Relaxed surfaces of Sc2Ti3Si4 (P21/c)

Miller indices refer to the conventional cell with roughly a = 6.9 Å, b = 6.9 Å, c = 6.7 Å, beta = 109.0°. A slab's termination, or an adsorbate's site, needn't be the most stable one. Unless it was free, the lattice is the bulk crystal's, which may come from another functional.

A (001) slab (16 Sc, 32 Si and 24 Ti atoms), relaxed in RPBE:
72
Lattice="6.9253 0 0 0 13.8333 0 0 0 27.6068" pbc="T T F"
Ti 0.13 13.719 7.612
Sc 4.568 2.184 8.039
Sc 4.641 9.237 8.047
Si 6.469 4.14 8.121
Si 6.608 11.227 8.144
Si 2.604 0.315 8.314
Si 2.767 7.358 8.401
Ti 1.059 2.295 9.021
Ti 4.604 5.68 9.013
Ti 4.595 12.625 9.047
Ti 1.126 9.206 9.059
Si 6.067 0.831 9.789
Si 3.201 3.692 9.815
Si 6.069 7.776 9.783
Sc 1.145 5.702 9.932
Si 3.224 10.609 9.861
Sc 1.185 12.609 10.148
Ti 5.806 3.446 10.615
Ti 5.832 10.372 10.61
Sc 3.527 1.181 11.066
Sc 3.547 8.084 11.081
Si 5.623 6.028 11.418
Si 1.492 3.237 11.475
Si 1.51 10.14 11.515
Si 5.616 12.96 11.473
Ti 0.07 1.245 12.239
Ti 3.58 4.713 12.199
Ti 0.079 8.149 12.207
Ti 3.582 11.629 12.228
Si 2.137 6.677 12.941
Si 2.132 13.604 12.946
Si 4.969 2.59 12.972
Si 4.984 9.516 12.961
Sc 0.119 4.64 13.368
Sc 0.116 11.558 13.386
Ti 4.746 0.004 13.822
Ti 4.763 6.912 13.785
Sc 2.465 2.277 14.239
Sc 2.468 9.192 14.221
Si 4.541 4.327 14.635
Si 4.526 11.234 14.646
Si 0.447 0.239 14.666
Si 0.452 7.146 14.661
Ti 5.929 2.204 15.408
Ti 2.514 5.672 15.368
Ti 5.928 9.12 15.379
Ti 2.505 12.601 15.4
Si 1.092 3.68 16.132
Si 3.894 7.79 16.134
Si 1.074 10.61 16.092
Si 3.887 0.889 16.188
Sc 5.983 5.736 16.541
Sc 5.963 12.666 16.526
Ti 3.704 3.471 16.992
Ti 3.677 10.378 16.997
Sc 1.4 8.141 17.459
Sc 1.439 1.214 17.674
Si 6.286 10.141 17.746
Si 6.309 3.225 17.792
Si 3.443 6.086 17.818
Si 3.441 12.974 17.824
Ti 1.458 11.544 18.548
Ti 4.906 1.236 18.594
Ti 1.525 4.622 18.586
Ti 4.915 8.125 18.559
Si 6.743 13.392 19.206
Si 6.905 6.601 19.293
Si 3.04 2.776 19.485
Si 2.902 9.523 19.463
Sc 4.941 4.732 19.567
Sc 4.869 11.513 19.56
Ti 2.455 7.031 19.994

A (001) slab with CO added as an adsorbate (1 C, 1 O, 16 Sc, 32 Si and 24 Ti atoms), relaxed in RPBE with the first 53 atoms held:
74
Lattice="6.9253 0 0 0 13.8333 0 0 0 27.6068" pbc="T T F"
Ti 0.13 13.719 6.362
Sc 4.568 2.184 6.789
Sc 4.641 9.237 6.797
Si 6.469 4.14 6.871
Si 6.608 11.227 6.894
Si 2.604 0.315 7.064
Si 2.767 7.358 7.151
Ti 1.059 2.295 7.771
Ti 4.604 5.68 7.763
Ti 1.126 9.206 7.809
Ti 4.595 12.625 7.797
Si 6.067 0.831 8.539
Si 6.069 7.776 8.533
Si 3.201 3.692 8.565
Si 3.224 10.609 8.611
Sc 1.145 5.702 8.682
Sc 1.185 12.609 8.898
Ti 5.806 3.446 9.365
Ti 5.832 10.372 9.36
Sc 3.527 1.181 9.816
Sc 3.547 8.084 9.831
Si 1.492 3.237 10.225
Si 5.623 6.028 10.168
Si 5.616 12.96 10.223
Si 1.51 10.14 10.265
Ti 3.58 4.713 10.949
Ti 0.07 1.245 10.989
Ti 0.079 8.149 10.957
Ti 3.582 11.629 10.978
Si 4.969 2.59 11.722
Si 2.137 6.677 11.691
Si 4.984 9.516 11.711
Si 2.132 13.604 11.696
Sc 0.119 4.64 12.118
Sc 0.116 11.558 12.136
Ti 4.763 6.912 12.535
Ti 4.746 0.004 12.572
Sc 2.465 2.277 12.989
Sc 2.468 9.192 12.971
Si 0.447 0.239 13.416
Si 4.541 4.327 13.385
Si 0.452 7.146 13.411
Si 4.526 11.234 13.396
Ti 2.514 5.672 14.118
Ti 5.928 9.12 14.129
Ti 2.505 12.601 14.15
Ti 5.929 2.204 14.158
Si 1.074 10.61 14.842
Si 3.887 0.889 14.938
Si 1.092 3.68 14.882
Si 3.894 7.79 14.884
Sc 5.983 5.736 15.291
Sc 5.963 12.666 15.276
Ti 3.694 3.459 15.74
Ti 3.677 10.372 15.758
Sc 1.407 8.134 16.202
Sc 1.43 1.24 16.423
Si 6.29 3.241 16.542
Si 3.485 6.107 16.521
Si 6.294 10.149 16.492
Si 3.435 12.987 16.581
Ti 4.928 1.244 17.341
Ti 1.485 4.707 17.291
Ti 4.929 8.142 17.293
Ti 1.468 11.523 17.314
Si 6.749 13.4 17.948
Si 6.907 6.658 17.985
Si 2.917 9.455 18.249
Si 3.07 2.798 18.315
Sc 4.864 11.493 18.31
Sc 4.996 4.798 18.399
Ti 2.502 6.803 18.817
C 2.72 4.589 18.957
O 3.428 5.345 19.864

A (001) slab with CO added as an adsorbate (1 C, 1 O, 16 Sc, 32 Si and 24 Ti atoms), relaxed in RPBE with the first 53 atoms held:
74
Lattice="6.9253 0 0 0 13.8333 0 0 0 27.6068" pbc="T T F"
Ti 0.13 13.719 6.362
Sc 4.568 2.184 6.789
Sc 4.641 9.237 6.797
Si 6.469 4.14 6.871
Si 6.608 11.227 6.894
Si 2.604 0.315 7.064
Si 2.767 7.358 7.151
Ti 1.059 2.295 7.771
Ti 4.604 5.68 7.763
Ti 1.126 9.206 7.809
Ti 4.595 12.625 7.797
Si 6.067 0.831 8.539
Si 6.069 7.776 8.533
Si 3.201 3.692 8.565
Si 3.224 10.609 8.611
Sc 1.145 5.702 8.682
Sc 1.185 12.609 8.898
Ti 5.806 3.446 9.365
Ti 5.832 10.372 9.36
Sc 3.527 1.181 9.816
Sc 3.547 8.084 9.831
Si 1.492 3.237 10.225
Si 5.623 6.028 10.168
Si 5.616 12.96 10.223
Si 1.51 10.14 10.265
Ti 3.58 4.713 10.949
Ti 0.07 1.245 10.989
Ti 0.079 8.149 10.957
Ti 3.582 11.629 10.978
Si 4.969 2.59 11.722
Si 2.137 6.677 11.691
Si 4.984 9.516 11.711
Si 2.132 13.604 11.696
Sc 0.119 4.64 12.118
Sc 0.116 11.558 12.136
Ti 4.763 6.912 12.535
Ti 4.746 0.004 12.572
Sc 2.465 2.277 12.989
Sc 2.468 9.192 12.971
Si 0.447 0.239 13.416
Si 4.541 4.327 13.385
Si 0.452 7.146 13.411
Si 4.526 11.234 13.396
Ti 2.514 5.672 14.118
Ti 5.928 9.12 14.129
Ti 2.505 12.601 14.15
Ti 5.929 2.204 14.158
Si 1.074 10.61 14.842
Si 3.887 0.889 14.938
Si 1.092 3.68 14.882
Si 3.894 7.79 14.884
Sc 5.983 5.736 15.291
Sc 5.963 12.666 15.276
Ti 3.698 3.464 15.736
Ti 3.674 10.385 15.744
Sc 1.399 8.125 16.258
Sc 1.428 1.196 16.396
Si 6.316 3.218 16.537
Si 3.43 6.061 16.536
Si 6.29 10.156 16.501
Si 3.441 12.976 16.569
Ti 4.901 1.236 17.333
Ti 4.91 8.126 17.31
Ti 1.447 11.563 17.29
Ti 1.517 4.614 17.366
Si 6.744 13.409 17.965
Si 2.99 2.723 18.195
Si 0.019 6.584 18.155
Si 2.891 9.557 18.183
Sc 4.882 11.538 18.317
Sc 4.918 4.66 18.393
Ti 2.979 7.044 18.888
C 5.169 6.939 18.958
O 4.505 6.18 19.912
